Relaxed structures from a DFT study of the reaction N-H* + MoO2Cl2 → N-MoO2Cl* + HCl (first ligand exchange) on Si(100)-(2×1), with one NH2 and one H on each dimer, and every NH2 on the same side of the row

They can include metastable forms and reference structures, such as a clean host or a free molecule. Learned potentials proposed many of the starting structures, and made any amorphous part.

A slab (Cl2H28MoN4O2Si56), relaxed in r2SCAN+rVV10 with the first 32 atoms held:
93
Lattice="10.8715 0 0 0 10.8715 0 0 0 27.5" pbc="T T F"
H 0.806 0.806 6.005
H 6.239 0.804 6
H 1.912 1.912 6.005
H 7.35 1.914 6
H 3.524 3.524 6.005
H 8.957 3.522 6
H 4.63 4.63 6.005
H 10.068 4.632 6
H 0.804 6.239 6
H 6.242 6.242 6.005
H 7.348 7.348 6.005
H 1.914 7.35 6
H 3.522 8.957 6
H 8.959 8.959 6.005
H 4.632 10.068 6
H 10.066 10.066 6.005
Si 0 0 6.928
Si 5.436 0 6.928
Si 2.718 2.718 6.928
Si 8.154 2.718 6.928
Si 0 5.436 6.928
Si 5.436 5.436 6.928
Si 2.718 8.154 6.928
Si 8.154 8.154 6.928
Si 4.077 1.359 8.287
Si 9.513 1.359 8.287
Si 1.359 4.077 8.287
Si 6.795 4.077 8.287
Si 4.077 6.795 8.287
Si 9.513 6.795 8.287
Si 1.359 9.513 8.287
Si 6.795 9.513 8.287
Si 8.132 0.026 9.642
Si 5.463 2.697 9.642
Si 10.848 2.74 9.645
Si 8.174 5.41 9.645
Si 2.694 5.459 9.641
Si 0.021 8.138 9.644
Si 5.414 8.174 9.644
Si 2.737 10.847 9.644
Si 1.349 1.351 10.923
Si 4.083 4.083 10.914
Si 6.79 6.788 10.922
Si 9.513 9.522 10.924
Si 6.808 1.37 11.081
Si 9.506 4.067 11.084
Si 1.357 6.795 11.075
Si 4.076 9.511 11.079
Si 2.733 2.705 12.217
Si 8.161 8.145 12.225
Si 10.856 0.012 12.265
Si 5.435 5.43 12.251
Si 8.164 2.712 12.509
Si 10.865 5.435 12.468
Si 2.721 8.141 12.477
Si 5.455 10.868 12.46
Si 4.033 1.431 13.704
Si 1.443 4.004 13.687
Si 6.732 4.155 13.743
Si 4.134 6.709 13.742
Si 9.439 6.862 13.724
Si 6.864 9.423 13.699
Si 1.282 9.566 13.716
Si 9.559 1.269 13.801
Si 2.244 0.485 14.896
Si 0.554 2.199 14.905
Si 4.942 3.217 14.945
Si 7.626 5.977 14.932
Si 10.369 8.645 14.947
Si 3.21 4.894 14.969
Si 5.908 7.663 14.962
Si 8.621 10.307 14.998
O 8.536 2.842 16.073
H 2.585 0.154 16.32
H 5.292 2.827 16.347
H 7.985 5.66 16.342
H 10.76 8.259 16.34
N 2.658 5.093 16.614
N 5.435 7.992 16.598
N 8.05 10.492 16.627
H 7.229 0.204 16.734
N 0.363 2.704 16.658
H 1.025 3.468 16.838
H 1.884 5.726 16.775
H 4.527 8.406 16.753
H 6.126 8.442 17.186
H 0.669 1.938 17.255
H 3.37 5.261 17.315
H 8.718 10.762 17.339
Mo 9.186 3.195 17.599
Cl 10.37 5.167 18.063
O 9.462 1.75 18.435
Cl 7.351 4.002 18.716

A slab (Cl2H28MoN4O2Si56), relaxed in r2SCAN+rVV10 with the first 32 atoms held:
93
Lattice="10.8715 0 0 0 10.8715 0 0 0 27.5" pbc="T T F"
H 0.806 0.806 6.005
H 6.239 0.804 6
H 1.912 1.912 6.005
H 7.35 1.914 6
H 3.524 3.524 6.005
H 8.957 3.522 6
H 4.63 4.63 6.005
H 10.068 4.632 6
H 0.804 6.239 6
H 6.242 6.242 6.005
H 7.348 7.348 6.005
H 1.914 7.35 6
H 3.522 8.957 6
H 8.959 8.959 6.005
H 4.632 10.068 6
H 10.066 10.066 6.005
Si 0 0 6.928
Si 5.436 0 6.928
Si 2.718 2.718 6.928
Si 8.154 2.718 6.928
Si 0 5.436 6.928
Si 5.436 5.436 6.928
Si 2.718 8.154 6.928
Si 8.154 8.154 6.928
Si 4.077 1.359 8.287
Si 9.513 1.359 8.287
Si 1.359 4.077 8.287
Si 6.795 4.077 8.287
Si 4.077 6.795 8.287
Si 9.513 6.795 8.287
Si 1.359 9.513 8.287
Si 6.795 9.513 8.287
Si 8.132 0.024 9.639
Si 5.453 2.698 9.643
Si 10.849 2.743 9.646
Si 8.176 5.419 9.648
Si 2.692 5.456 9.641
Si 0.021 8.124 9.641
Si 5.416 8.175 9.645
Si 2.745 10.85 9.643
Si 1.369 1.367 10.92
Si 4.071 4.08 10.923
Si 6.798 6.802 10.933
Si 9.505 9.504 10.911
Si 6.801 1.367 11.072
Si 9.519 4.086 11.086
Si 1.343 6.775 11.079
Si 4.08 9.511 11.08
Si 5.439 5.429 12.236
Si 0.015 10.852 12.208
Si 2.711 2.732 12.258
Si 8.159 8.162 12.26
Si 5.458 0 12.467
Si 8.155 2.731 12.475
Si 10.87 5.425 12.516
Si 2.718 8.124 12.453
Si 9.593 1.274 13.678
Si 4.037 1.437 13.7
Si 6.727 4.157 13.738
Si 4.151 6.722 13.711
Si 1.284 9.541 13.691
Si 6.882 9.469 13.749
Si 1.447 4.018 13.795
Si 9.427 6.861 13.756
Si 2.262 0.444 14.864
Si 0.553 2.124 14.88
Si 7.592 5.985 14.942
Si 4.943 3.216 14.951
Si 3.268 4.953 15.006
Si 5.909 7.699 14.956
Si 10.37 8.653 14.952
Si 8.701 10.4 14.978
O 10.529 4.871 16.039
H 2.586 0.112 16.292
H 5.321 2.82 16.344
H 7.87 5.669 16.367
H 10.769 8.302 16.35
N 8.534 0.141 16.608
N 3.045 5.473 16.648
N 5.584 8.18 16.591
H 7.981 0.983 16.73
N 0.128 2.238 16.658
H 5.15 9.081 16.736
H 2.39 6.229 16.805
H 10.304 1.505 16.857
H 0.944 2.018 17.224
H 5.147 7.49 17.19
H 8.284 10.345 17.327
O 8.652 3.307 17.365
H 2.906 4.77 17.364
Mo 10.12 4.137 17.513
Cl 9.572 5.946 18.818
Cl 0.952 3.627 19.073

A slab (Cl2H28MoN4O2Si56), relaxed in r2SCAN+rVV10 with the first 32 atoms held:
93
Lattice="10.8715 0 0 0 10.8715 0 0 0 27.5" pbc="T T F"
H 0.806 0.806 6.005
H 6.239 0.804 6
H 1.912 1.912 6.005
H 7.35 1.914 6
H 3.524 3.524 6.005
H 8.957 3.522 6
H 4.63 4.63 6.005
H 10.068 4.632 6
H 0.804 6.239 6
H 6.242 6.242 6.005
H 7.348 7.348 6.005
H 1.914 7.35 6
H 3.522 8.957 6
H 8.959 8.959 6.005
H 4.632 10.068 6
H 10.066 10.066 6.005
Si 0 0 6.928
Si 5.436 0 6.928
Si 2.718 2.718 6.928
Si 8.154 2.718 6.928
Si 0 5.436 6.928
Si 5.436 5.436 6.928
Si 2.718 8.154 6.928
Si 8.154 8.154 6.928
Si 4.077 1.359 8.287
Si 9.513 1.359 8.287
Si 1.359 4.077 8.287
Si 6.795 4.077 8.287
Si 4.077 6.795 8.287
Si 9.513 6.795 8.287
Si 1.359 9.513 8.287
Si 6.795 9.513 8.287
Si 8.132 0.024 9.638
Si 5.452 2.699 9.644
Si 10.849 2.743 9.646
Si 8.176 5.419 9.648
Si 2.692 5.456 9.641
Si 0.022 8.123 9.641
Si 5.416 8.175 9.645
Si 2.744 10.852 9.644
Si 1.369 1.369 10.922
Si 4.069 4.081 10.926
Si 6.799 6.803 10.931
Si 9.507 9.503 10.909
Si 6.8 1.365 11.071
Si 9.519 4.086 11.085
Si 1.345 6.774 11.081
Si 4.078 9.511 11.079
Si 5.442 5.431 12.237
Si 0.017 10.848 12.207
Si 2.713 2.731 12.264
Si 8.159 8.163 12.258
Si 8.155 2.73 12.471
Si 10.868 5.425 12.517
Si 2.718 8.126 12.454
Si 5.456 10.87 12.465
Si 9.591 1.269 13.671
Si 4.041 1.436 13.705
Si 6.719 4.146 13.734
Si 4.152 6.724 13.71
Si 1.282 9.54 13.694
Si 6.876 9.468 13.747
Si 1.437 4.012 13.799
Si 9.431 6.865 13.755
Si 2.263 0.442 14.867
Si 0.545 2.114 14.884
Si 7.598 5.971 14.927
Si 4.926 3.228 14.95
Si 3.233 4.976 14.998
Si 5.925 7.682 14.956
Si 10.369 8.654 14.958
Si 8.698 10.397 14.971
O 10.393 4.79 15.966
H 2.586 0.107 16.294
H 5.316 2.831 16.34
H 7.846 5.666 16.362
H 10.762 8.307 16.358
N 2.824 5.601 16.55
N 8.53 0.146 16.6
N 5.66 8.106 16.616
H 7.958 0.977 16.719
N 0.093 2.214 16.655
H 10.262 1.48 16.835
H 3.328 6.402 16.899
H 5.04 8.856 16.881
H 0.898 1.99 17.235
H 2.49 5.019 17.305
H 5.756 7.42 17.348
H 8.29 10.349 17.322
O 8.612 3.257 17.434
Mo 10.069 4.116 17.487
Cl 9.541 5.959 18.757
Cl 0.975 3.693 18.997

A slab (Cl2H28MoN4O2Si56), relaxed in r2SCAN+rVV10 with the first 32 atoms held:
93
Lattice="10.8715 0 0 0 10.8715 0 0 0 27.5" pbc="T T F"
H 0.806 0.806 6.006
H 6.239 0.804 6
H 1.912 1.912 6.006
H 7.35 1.914 6
H 3.524 3.524 6.006
H 8.957 3.522 6
H 4.63 4.63 6.006
H 10.068 4.632 6
H 0.804 6.239 6
H 6.242 6.242 6.006
H 7.348 7.348 6.006
H 1.914 7.35 6
H 3.522 8.957 6
H 8.959 8.959 6.006
H 4.632 10.068 6
H 10.066 10.066 6.006
Si 0 0 6.928
Si 5.436 0 6.928
Si 2.718 2.718 6.928
Si 8.154 2.718 6.928
Si 0 5.436 6.928
Si 5.436 5.436 6.928
Si 2.718 8.154 6.928
Si 8.154 8.154 6.928
Si 4.077 1.359 8.287
Si 9.513 1.359 8.287
Si 1.359 4.077 8.287
Si 6.795 4.077 8.287
Si 4.077 6.795 8.287
Si 9.513 6.795 8.287
Si 1.359 9.513 8.287
Si 6.795 9.513 8.287
Si 8.132 0.027 9.642
Si 5.457 2.699 9.646
Si 10.846 2.739 9.644
Si 8.177 5.411 9.644
Si 2.697 5.459 9.643
Si 0.024 8.129 9.643
Si 5.412 8.175 9.642
Si 2.739 10.851 9.645
Si 1.357 1.362 10.923
Si 4.078 4.083 10.925
Si 6.79 6.789 10.916
Si 9.516 9.517 10.914
Si 6.801 1.366 11.081
Si 9.511 4.072 11.085
Si 1.357 6.788 11.082
Si 4.078 9.513 11.079
Si 2.711 2.728 12.238
Si 5.446 5.43 12.249
Si 8.155 8.152 12.217
Si 0.006 10.865 12.245
Si 5.446 0.002 12.469
Si 8.154 2.72 12.497
Si 0.004 5.419 12.484
Si 2.726 8.142 12.472
Si 9.591 1.283 13.739
Si 4.008 1.435 13.701
Si 4.165 6.733 13.727
Si 9.432 6.862 13.697
Si 6.883 9.444 13.711
Si 1.296 9.565 13.724
Si 1.439 4.004 13.757
Si 6.726 4.15 13.759
Si 2.245 0.479 14.927
Si 4.912 3.219 14.942
Si 7.646 5.965 14.944
Si 10.38 8.622 14.932
Si 8.693 10.346 14.945
Si 0.528 2.17 14.956
Si 3.246 4.958 14.977
Si 5.955 7.681 14.97
H 2.662 0.132 16.318
H 5.228 2.824 16.347
H 8.041 5.653 16.348
H 10.735 8.184 16.313
H 7.383 0.427 16.638
N 3.021 5.467 16.619
N 5.698 8.193 16.611
N 8.264 10.789 16.623
N 0.11 2.508 16.661
H 10.578 3.434 16.779
H 2.485 6.301 16.813
H 5.121 9.011 16.759
Cl 8.005 2.882 17.231
H 8.105 9.952 17.183
H 0.933 2.473 17.257
H 5.427 7.476 17.273
H 2.892 4.786 17.353
Cl 0.17 10.572 18.038
Mo 9.427 1.354 18.317
O 8.32 0.581 19.322
O 10.25 2.42 19.333

A slab (H28N4Si56), relaxed in r2SCAN+rVV10 with the first 32 atoms held:
88
Lattice="10.8715 0 0 0 10.8715 0 0 0 27.5" pbc="T T F"
H 0.806 0.806 6.006
H 6.239 0.804 6
H 1.912 1.912 6.006
H 7.35 1.914 6
H 3.524 3.524 6.006
H 8.957 3.522 6
H 4.63 4.63 6.006
H 10.068 4.632 6
H 0.804 6.239 6
H 6.242 6.242 6.006
H 7.348 7.348 6.006
H 1.914 7.35 6
H 3.522 8.957 6
H 8.959 8.959 6.006
H 4.632 10.068 6
H 10.066 10.066 6.006
Si 0 0 6.928
Si 5.436 0 6.928
Si 2.718 2.718 6.928
Si 8.154 2.718 6.928
Si 0 5.436 6.928
Si 5.436 5.436 6.928
Si 2.718 8.154 6.928
Si 8.154 8.154 6.928
Si 4.077 1.359 8.287
Si 9.513 1.359 8.287
Si 1.359 4.077 8.287
Si 6.795 4.077 8.287
Si 4.077 6.795 8.287
Si 9.513 6.795 8.287
Si 1.359 9.513 8.287
Si 6.795 9.513 8.287
Si 8.132 0.024 9.643
Si 5.458 2.699 9.644
Si 10.848 2.741 9.644
Si 8.173 5.415 9.644
Si 2.695 5.459 9.644
Si 0.025 8.131 9.643
Si 5.413 8.176 9.645
Si 2.742 10.846 9.642
Si 1.36 1.356 10.916
Si 4.079 4.082 10.923
Si 6.791 6.794 10.925
Si 9.514 9.512 10.917
Si 6.794 1.361 11.079
Si 9.51 4.079 11.081
Si 1.362 6.797 11.082
Si 4.075 9.509 11.084
Si 2.726 2.708 12.231
Si 8.16 8.15 12.234
Si 0.008 10.864 12.235
Si 5.431 5.441 12.253
Si 8.155 2.716 12.48
Si 0.004 5.436 12.476
Si 2.728 8.141 12.49
Si 5.443 10.865 12.474
Si 9.597 1.287 13.716
Si 4.007 1.419 13.721
Si 1.433 3.996 13.708
Si 6.725 4.149 13.731
Si 9.446 6.867 13.727
Si 6.885 9.447 13.718
Si 1.294 9.58 13.725
Si 4.154 6.722 13.763
Si 2.202 0.515 14.928
Si 4.928 3.218 14.934
Si 7.654 5.941 14.943
Si 10.363 8.666 14.939
Si 0.487 2.238 14.959
Si 3.203 4.906 14.968
Si 5.971 7.67 14.968
Si 8.669 10.391 14.965
H 2.584 0.137 16.328
H 5.296 2.846 16.34
H 8.019 5.576 16.348
H 10.739 8.288 16.34
N 10.835 2.77 16.522
N 8.356 0.037 16.602
N 2.665 5.139 16.617
N 5.735 8.187 16.622
H 7.854 0.912 16.697
H 1.917 5.806 16.757
H 5.089 8.951 16.773
H 10.36 2.09 17.102
H 0.631 3.304 17.063
H 7.92 10.217 17.2
H 3.374 5.284 17.322
H 5.57 7.47 17.314

A slab (ClH27MoN4O2Si56), relaxed in r2SCAN+rVV10 with the first 32 atoms held:
91
Lattice="10.8715 0 0 0 10.8715 0 0 0 27.5" pbc="T T F"
H 0.806 0.806 6.005
H 6.239 0.804 6
H 1.912 1.912 6.005
H 7.35 1.914 6
H 3.524 3.524 6.005
H 8.957 3.522 6
H 4.63 4.63 6.005
H 10.068 4.632 6
H 0.804 6.239 6
H 6.242 6.242 6.005
H 7.348 7.348 6.005
H 1.914 7.35 6
H 3.522 8.957 6
H 8.959 8.959 6.005
H 4.632 10.068 6
H 10.066 10.066 6.005
Si 0 0 6.928
Si 5.436 0 6.928
Si 2.718 2.718 6.928
Si 8.154 2.718 6.928
Si 0 5.436 6.928
Si 5.436 5.436 6.928
Si 2.718 8.154 6.928
Si 8.154 8.154 6.928
Si 4.077 1.359 8.287
Si 9.513 1.359 8.287
Si 1.359 4.077 8.287
Si 6.795 4.077 8.287
Si 4.077 6.795 8.287
Si 9.513 6.795 8.287
Si 1.359 9.513 8.287
Si 6.795 9.513 8.287
Si 8.13 0.022 9.642
Si 5.449 2.698 9.644
Si 10.85 2.744 9.644
Si 8.179 5.419 9.645
Si 2.692 5.458 9.646
Si 0.023 8.121 9.639
Si 5.416 8.176 9.645
Si 2.746 10.851 9.642
Si 1.371 1.369 10.915
Si 4.067 4.076 10.929
Si 6.8 6.801 10.927
Si 9.504 9.495 10.907
Si 6.788 1.361 11.074
Si 9.523 4.091 11.083
Si 1.35 6.786 11.087
Si 4.078 9.512 11.082
Si 5.443 5.43 12.23
Si 0.023 10.84 12.19
Si 2.703 2.731 12.267
Si 8.159 8.154 12.261
Si 8.152 2.729 12.454
Si 0.002 5.436 12.516
Si 2.723 8.138 12.47
Si 5.444 10.867 12.481
Si 9.593 1.265 13.628
Si 4.012 1.432 13.722
Si 6.738 4.157 13.724
Si 4.166 6.723 13.71
Si 1.288 9.568 13.709
Si 1.446 4.032 13.799
Si 9.434 6.867 13.763
Si 6.878 9.456 13.753
Si 2.22 0.485 14.92
Si 0.49 2.17 14.886
Si 4.956 3.214 14.935
Si 8.699 10.408 14.949
Si 3.29 4.952 15.002
Si 7.623 5.957 14.963
Si 5.928 7.677 14.973
Si 10.37 8.669 14.952
H 2.557 0.13 16.334
H 5.335 2.833 16.334
H 7.949 5.579 16.367
H 10.753 8.339 16.359
N 10.714 2.412 16.521
N 8.499 0.157 16.584
O 10.766 5.323 16.601
N 5.573 8.161 16.602
H 7.795 0.88 16.692
N 3.112 5.447 16.657
H 5.149 9.069 16.73
H 10.097 1.628 16.791
H 2.335 6.063 16.866
H 5.08 7.479 17.168
H 8.343 10.331 17.302
H 3.157 4.732 17.37
Mo 10.552 3.967 17.606
O 9.015 3.955 18.309
Cl 1.27 3.931 19.25

A slab (ClH27MoN4O2Si56), relaxed in r2SCAN+rVV10 with the first 32 atoms held:
91
Lattice="10.8715 0 0 0 10.8715 0 0 0 27.5" pbc="T T F"
H 0.806 0.806 6.005
H 6.239 0.804 6
H 1.912 1.912 6.005
H 7.35 1.914 6
H 3.524 3.524 6.005
H 8.957 3.522 6
H 4.63 4.63 6.005
H 10.068 4.632 6
H 0.804 6.239 6
H 6.242 6.242 6.005
H 7.348 7.348 6.005
H 1.914 7.35 6
H 3.522 8.957 6
H 8.959 8.959 6.005
H 4.632 10.068 6
H 10.066 10.066 6.005
Si 0 0 6.928
Si 5.436 0 6.928
Si 2.718 2.718 6.928
Si 8.154 2.718 6.928
Si 0 5.436 6.928
Si 5.436 5.436 6.928
Si 2.718 8.154 6.928
Si 8.154 8.154 6.928
Si 4.077 1.359 8.287
Si 9.513 1.359 8.287
Si 1.359 4.077 8.287
Si 6.795 4.077 8.287
Si 4.077 6.795 8.287
Si 9.513 6.795 8.287
Si 1.359 9.513 8.287
Si 6.795 9.513 8.287
Si 8.13 0.023 9.643
Si 5.459 2.696 9.641
Si 10.849 2.74 9.644
Si 8.176 5.411 9.643
Si 2.695 5.461 9.643
Si 0.022 8.133 9.642
Si 5.412 8.176 9.645
Si 2.738 10.849 9.646
Si 1.355 1.358 10.925
Si 4.082 4.082 10.915
Si 6.795 6.793 10.918
Si 9.512 9.513 10.92
Si 6.793 1.359 11.079
Si 9.512 4.073 11.082
Si 1.36 6.801 11.08
Si 4.075 9.513 11.084
Si 2.731 2.715 12.229
Si 5.442 5.431 12.24
Si 8.16 8.145 12.234
Si 10.869 10.865 12.247
Si 8.155 2.71 12.48
Si 0.004 5.437 12.472
Si 2.72 8.152 12.488
Si 5.441 10.867 12.48
Si 9.556 1.258 13.739
Si 4.01 1.432 13.724
Si 1.466 4.031 13.708
Si 6.731 4.147 13.726
Si 4.159 6.721 13.728
Si 9.444 6.861 13.723
Si 6.872 9.43 13.716
Si 1.283 9.581 13.739
Si 2.218 0.508 14.942
Si 0.51 2.224 14.875
Si 4.94 3.218 14.943
Si 7.642 5.95 14.933
Si 3.254 4.943 14.989
Si 5.921 7.675 14.97
Si 10.367 8.646 14.955
Si 8.635 10.325 15.002
H 2.586 0.169 16.347
H 5.316 2.837 16.341
H 8.033 5.562 16.327
H 10.745 8.249 16.346
N 0.075 2.776 16.509
N 5.399 8.222 16.521
H 10.434 3.654 16.558
N 2.993 5.432 16.635
N 8.118 10.548 16.642
H 7.369 0.33 16.825
H 2.361 6.201 16.814
H 4.886 7.569 17.099
H 6.067 8.75 17.07
H 2.868 4.711 17.334
H 8.847 10.642 17.34
O 0.087 0.195 17.881
Mo 0.374 1.85 18.153
Cl 2.524 2.254 18.818
O 10.159 2.459 19.287

A slab (ClH27MoN4O2Si56), relaxed in r2SCAN+rVV10 with the first 32 atoms held:
91
Lattice="10.8715 0 0 0 10.8715 0 0 0 27.5" pbc="T T F"
H 0.806 0.806 6.005
H 6.239 0.804 6
H 1.912 1.912 6.005
H 7.35 1.914 6
H 3.524 3.524 6.005
H 8.957 3.522 6
H 4.63 4.63 6.005
H 10.068 4.632 6
H 0.804 6.239 6
H 6.242 6.242 6.005
H 7.348 7.348 6.005
H 1.914 7.35 6
H 3.522 8.957 6
H 8.959 8.959 6.005
H 4.632 10.068 6
H 10.066 10.066 6.005
Si 0 0 6.928
Si 5.436 0 6.928
Si 2.718 2.718 6.928
Si 8.154 2.718 6.928
Si 0 5.436 6.928
Si 5.436 5.436 6.928
Si 2.718 8.154 6.928
Si 8.154 8.154 6.928
Si 4.077 1.359 8.287
Si 9.513 1.359 8.287
Si 1.359 4.077 8.287
Si 6.795 4.077 8.287
Si 4.077 6.795 8.287
Si 9.513 6.795 8.287
Si 1.359 9.513 8.287
Si 6.795 9.513 8.287
Si 8.129 0.023 9.643
Si 5.456 2.696 9.642
Si 10.85 2.741 9.644
Si 8.178 5.413 9.643
Si 2.695 5.459 9.643
Si 0.022 8.13 9.641
Si 5.413 8.177 9.645
Si 2.74 10.851 9.646
Si 1.36 1.363 10.925
Si 4.077 4.078 10.92
Si 6.796 6.794 10.918
Si 9.508 9.508 10.915
Si 6.789 1.358 11.079
Si 9.516 4.077 11.082
Si 1.359 6.797 11.079
Si 4.077 9.514 11.084
Si 2.724 2.721 12.246
Si 5.444 5.429 12.235
Si 8.158 8.147 12.24
Si 0.003 10.859 12.23
Si 8.153 2.714 12.472
Si 0.008 5.435 12.48
Si 2.722 8.149 12.481
Si 5.438 10.869 12.487
Si 9.559 1.252 13.709
Si 4.009 1.435 13.737
Si 1.461 4.034 13.738
Si 6.729 4.145 13.724
Si 4.16 6.717 13.718
Si 9.442 6.858 13.726
Si 6.869 9.431 13.728
Si 1.285 9.579 13.725
Si 2.211 0.501 14.941
Si 0.496 2.209 14.874
Si 7.639 5.948 14.933
Si 10.371 8.649 14.944
Si 4.944 3.221 14.953
Si 3.264 4.952 15.002
Si 5.915 7.669 14.97
Si 8.646 10.335 14.99
H 2.554 0.134 16.347
H 5.338 2.842 16.345
H 8.027 5.557 16.327
H 10.751 8.273 16.342
N 10.809 2.643 16.507
N 5.37 8.192 16.522
H 9.93 3.154 16.553
N 3.041 5.461 16.644
N 8.157 10.597 16.636
H 7.393 0.363 16.816
H 2.384 6.207 16.832
H 4.842 7.525 17.072
H 6.023 8.706 17.099
H 2.95 4.73 17.34
H 8.879 10.714 17.336
O 2.503 2.627 17.906
Mo 0.846 2.329 18.157
Cl 0.444 0.17 18.792
O 0.22 3.399 19.298

A slab (ClH27MoN4O2Si56), relaxed in r2SCAN+rVV10 with the first 32 atoms held:
91
Lattice="10.8715 0 0 0 10.8715 0 0 0 27.5" pbc="T T F"
H 0.806 0.806 6.006
H 6.239 0.804 6
H 1.912 1.912 6.006
H 7.35 1.914 6
H 3.524 3.524 6.006
H 8.957 3.522 6
H 4.63 4.63 6.006
H 10.068 4.632 6
H 0.804 6.239 6
H 6.242 6.242 6.006
H 7.348 7.348 6.006
H 1.914 7.35 6
H 3.522 8.957 6
H 8.959 8.959 6.006
H 4.632 10.068 6
H 10.066 10.066 6.006
Si 0 0 6.928
Si 5.436 0 6.928
Si 2.718 2.718 6.928
Si 8.154 2.718 6.928
Si 0 5.436 6.928
Si 5.436 5.436 6.928
Si 2.718 8.154 6.928
Si 8.154 8.154 6.928
Si 4.077 1.359 8.287
Si 9.513 1.359 8.287
Si 1.359 4.077 8.287
Si 6.795 4.077 8.287
Si 4.077 6.795 8.287
Si 9.513 6.795 8.287
Si 1.359 9.513 8.287
Si 6.795 9.513 8.287
Si 8.132 0.027 9.644
Si 5.461 2.702 9.645
Si 10.846 2.74 9.646
Si 8.177 5.404 9.639
Si 2.698 5.458 9.645
Si 0.029 8.133 9.642
Si 5.412 8.176 9.642
Si 2.731 10.851 9.644
Si 1.35 1.359 10.928
Si 4.083 4.084 10.927
Si 6.786 6.777 10.906
Si 9.525 9.523 10.915
Si 6.806 1.373 11.083
Si 9.504 4.068 11.087
Si 1.361 6.794 11.082
Si 4.071 9.515 11.074
Si 2.726 2.712 12.23
Si 8.177 8.123 12.189
Si 10.857 0.014 12.266
Si 5.441 5.437 12.26
Si 5.435 0.012 12.454
Si 8.156 2.718 12.516
Si 0.005 5.42 12.469
Si 2.726 8.149 12.481
Si 6.876 9.419 13.628
Si 4.02 1.439 13.724
Si 1.448 4.006 13.709
Si 9.441 6.85 13.708
Si 1.294 9.585 13.721
Si 9.601 1.315 13.797
Si 6.715 4.149 13.761
Si 4.16 6.738 13.752
Si 2.238 0.496 14.934
Si 5.981 7.691 14.949
Si 10.374 8.638 14.918
Si 8.646 10.324 14.884
Si 0.572 2.234 15
Si 4.906 3.239 14.962
Si 3.211 4.958 14.973
Si 7.652 5.951 14.95
H 2.617 0.113 16.333
H 10.713 8.281 16.332
H 5.231 2.861 16.367
H 8.035 5.621 16.357
N 7.997 10.573 16.519
O 8.03 2.613 16.571
N 2.858 5.437 16.604
N 5.78 8.312 16.583
N 0.397 2.734 16.654
H 2.42 6.339 16.733
H 5.079 9.038 16.69
H 7.384 9.787 16.793
H 10.51 3.374 16.858
H 2.379 4.748 17.172
H 5.619 7.614 17.3
H 0.415 2.019 17.369
Mo 7.814 1.266 17.587
O 6.269 1.251 18.27
Cl 9.386 1.26 19.248

A slab (ClH27MoN4O2Si56), relaxed in r2SCAN+rVV10 with the first 32 atoms held:
91
Lattice="10.8715 0 0 0 10.8715 0 0 0 27.5" pbc="T T F"
H 0.806 0.806 6.006
H 6.239 0.804 6
H 1.912 1.912 6.006
H 7.35 1.914 6
H 3.524 3.524 6.006
H 8.957 3.522 6
H 4.63 4.63 6.006
H 10.068 4.632 6
H 0.804 6.239 6
H 6.242 6.242 6.006
H 7.348 7.348 6.006
H 1.914 7.35 6
H 3.522 8.957 6
H 8.959 8.959 6.006
H 4.632 10.068 6
H 10.066 10.066 6.006
Si 0 0 6.928
Si 5.436 0 6.928
Si 2.718 2.718 6.928
Si 8.154 2.718 6.928
Si 0 5.436 6.928
Si 5.436 5.436 6.928
Si 2.718 8.154 6.928
Si 8.154 8.154 6.928
Si 4.077 1.359 8.287
Si 9.513 1.359 8.287
Si 1.359 4.077 8.287
Si 6.795 4.077 8.287
Si 4.077 6.795 8.287
Si 9.513 6.795 8.287
Si 1.359 9.513 8.287
Si 6.795 9.513 8.287
Si 8.131 0.026 9.646
Si 5.467 2.693 9.64
Si 10.846 2.741 9.643
Si 8.169 5.417 9.647
Si 2.695 5.459 9.641
Si 0.018 8.14 9.645
Si 5.415 8.174 9.646
Si 2.744 10.842 9.641
Si 1.356 1.35 10.908
Si 4.093 4.083 10.906
Si 6.79 6.797 10.935
Si 9.507 9.519 10.932
Si 6.8 1.362 11.088
Si 9.499 4.071 11.08
Si 1.356 6.799 11.073
Si 4.083 9.513 11.084
Si 2.747 2.696 12.194
Si 10.87 0.011 12.251
Si 5.434 5.429 12.256
Si 8.149 8.16 12.252
Si 8.15 2.72 12.503
Si 10.861 5.436 12.458
Si 2.725 8.144 12.475
Si 5.457 10.861 12.485
Si 1.447 3.99 13.639
Si 4.021 1.431 13.709
Si 4.13 6.708 13.744
Si 9.435 6.856 13.726
Si 1.292 9.576 13.714
Si 9.572 1.282 13.762
Si 6.719 4.151 13.759
Si 6.87 9.436 13.761
Si 2.236 0.492 14.917
Si 0.546 2.213 14.896
Si 10.382 8.638 14.933
Si 4.916 3.221 14.953
Si 3.177 4.893 14.95
Si 7.637 5.956 14.956
Si 5.913 7.635 14.977
Si 8.687 10.348 15
H 2.594 0.148 16.329
H 10.764 8.263 16.333
H 5.25 2.837 16.359
H 8.003 5.649 16.368
N 0.296 2.835 16.537
O 8.241 2.927 16.598
N 2.556 5.095 16.582
N 5.418 7.877 16.628
H 1.798 5.763 16.679
N 8.474 10.794 16.657
H 1.088 3.435 16.814
H 4.647 8.507 16.803
H 7.823 0.657 16.895
H 3.249 5.305 17.291
H 6.137 8.023 17.323
H 8.529 10.099 17.385
Mo 9.607 3.116 17.596
O 9.699 4.704 18.169
Cl 9.536 1.734 19.411
